Relaxed surfaces of SnSr2Se3 (P-3m1)

Miller indices refer to the conventional cell with roughly a = 4.4 Å, c = 10.7 Å. A slab's termination, or an adsorbate's site, needn't be the most stable one. Unless it was free, the lattice is the bulk crystal's, which may come from another functional.

A (0001) slab (3 Se, 1 Sn and 2 Sr atoms), relaxed in r2SCAN with the first 2 atoms held:
6
Lattice="4.3917 0 0 -2.1959 3.8033 0 0 0 24.4251" pbc="T T F"
Sr 2.196 1.268 11.258
Se 0 0 13.083
Sn 0 0 7.846
Se 0 2.536 9.171
Sr 0 2.536 15.12
Se 2.196 1.268 16.739

A (01-13) slab (30 Se, 10 Sn and 20 Sr atoms), relaxed in r2SCAN:
60
Lattice="8.7834 0 0 -2.1959 15.6878 0 0 0 28.4512" pbc="T T F"
Sn 6.588 15.182 7.942
Se -0.141 13.457 8.176
Se 4.53 13.46 8.183
Sr 2.194 11.432 8.631
Sr 6.586 11.299 8.671
Se 0.035 9.213 8.991
Se 4.351 9.2 8.962
Sr 2.183 7.081 9.427
Sr 6.591 7.107 9.427
Se -0.027 4.999 9.948
Se 4.403 4.939 10.002
Sn 2.352 2.745 10.453
Sn 6.465 2.813 10.452
Se 0.009 0.54 10.624
Se 4.385 0.75 10.773
Sr 0.025 14.156 11.146
Sr 4.367 14.161 11.147
Se 6.591 11.939 11.681
Se 2.191 11.966 11.674
Sr 0.004 9.777 12.103
Sr 4.383 9.797 12.081
Se 2.223 7.601 12.382
Se 6.554 7.611 12.388
Sn -0.002 5.571 12.616
Sn 4.381 5.683 12.72
Se 2.169 3.324 13.146
Se 6.617 3.328 13.153
Sr 0.001 1.181 13.705
Sr 4.393 1.231 13.766
Se 0 14.759 14.226
Se 4.392 14.759 14.226
Sr 6.587 12.601 14.685
Sr 2.195 12.65 14.746
Se 0.026 10.507 15.305
Se 4.362 10.504 15.299
Sn 6.599 8.148 15.731
Sn 2.198 8.26 15.835
Se -0.028 6.23 16.069
Se 4.425 6.22 16.064
Sr 2.192 4.054 16.348
Sr 6.596 4.034 16.371
Se 0.005 1.866 16.778
Se 4.389 1.892 16.77
Sr -0.025 15.363 17.305
Sr 4.417 15.358 17.304
Se 6.594 13.081 17.678
Se 2.187 13.291 17.827
Sn 4.514 11.018 17.999
Sn -0.156 11.086 17.998
Se 6.576 8.892 18.449
Se 2.223 8.833 18.503
Sr 4.388 6.724 19.025
Sr 0.013 6.75 19.024
Se 2.161 4.619 19.46
Se 6.628 4.632 19.49
Sr 0.002 2.399 19.82
Sr 4.394 2.533 19.78
Se 2.337 0.374 20.275
Se 6.449 0.371 20.269
Sn 2.195 14.337 20.509

A (01-12) slab (15 Se, 5 Sn and 10 Sr atoms), relaxed in r2SCAN:
30
Lattice="4.3917 0 0 0 13.1826 0 0 0 27.8863" pbc="T T F"
Se 0 4.401 7.637
Sr 2.196 2.199 7.762
Sr 2.196 6.586 7.778
Se 0 8.813 7.752
Se 0 0.033 7.863
Sn 2.196 10.873 7.896
Sn 0 0.081 10.632
Se 2.196 10.947 10.653
Se 2.196 2.12 10.807
Sr 0 4.35 10.807
Se 2.196 6.551 10.84
Sr 0 8.751 10.82
Sn 2.196 2.195 13.943
Se 0 4.334 13.866
Se 0 8.786 13.943
Sr 2.196 11.059 13.9
Se 0 0.056 14.02
Sr 2.196 6.512 13.986
Se 2.196 11.021 17.046
Sr 0 0.039 17.08
Se 2.196 2.269 17.079
Sr 0 8.821 17.066
Se 2.196 6.625 17.233
Sn 0 4.308 17.254
Se 0 4.356 20.023
Sn 2.196 6.698 19.99
Sr 2.196 2.19 20.124
Se 0 8.759 20.134
Sr 2.196 10.986 20.108
Se 0 13.17 20.249

A (01-11) slab (24 Se, 8 Sn and 16 Sr atoms), relaxed in r2SCAN:
48
Lattice="8.7834 0 0 -2.1959 11.4186 0 0 0 29.7446" pbc="T T F"
Sn -0.005 0.434 8.003
Se 2.068 2.118 8.441
Se 6.703 2.113 8.433
Sr 4.394 4.188 8.847
Sr -0.011 4.262 9.058
Se 2.222 6.351 9.397
Se 6.554 6.362 9.407
Sr 0.026 8.421 10.072
Sr 4.362 8.42 10.1
Se 6.585 10.571 10.48
Se 2.196 10.593 10.661
Sn 2.34 1.28 11.189
Sn 6.416 1.26 11.182
Se 4.385 3.296 11.715
Se 0.009 3.369 11.967
Sr 2.208 5.487 12.452
Sr 6.576 5.478 12.451
Se -0.025 7.647 13.022
Se 4.413 7.625 13.073
Sr 2.193 9.755 13.675
Sr 6.587 9.829 13.661
Se 6.529 0.44 14.341
Se 2.249 0.433 14.351
Sn 0.001 2.731 14.766
Sn 4.391 2.337 14.979
Se 2.143 4.634 15.394
Se 6.646 4.628 15.403
Sr 0.003 6.731 16.07
Sr 4.393 6.657 16.083
Se 2.221 8.839 16.723
Se 6.567 8.861 16.672
Sr -0.012 10.999 17.292
Sr 4.404 11.008 17.294
Se 4.382 1.698 17.778
Se 0.006 1.771 18.03
Sn 2.052 3.787 18.556
Sn 6.759 3.807 18.562
Se 0 5.893 19.083
Se 4.394 5.915 19.264
Sr 6.617 8.066 19.645
Sr 2.169 8.065 19.672
Se -0.026 10.135 20.348
Se 4.425 10.124 20.337
Sr 4.402 0.805 20.686
Sr -0.002 0.879 20.898
Se 2.324 2.949 21.303
Se 6.472 2.955 21.311
Sn 4.396 4.633 21.741
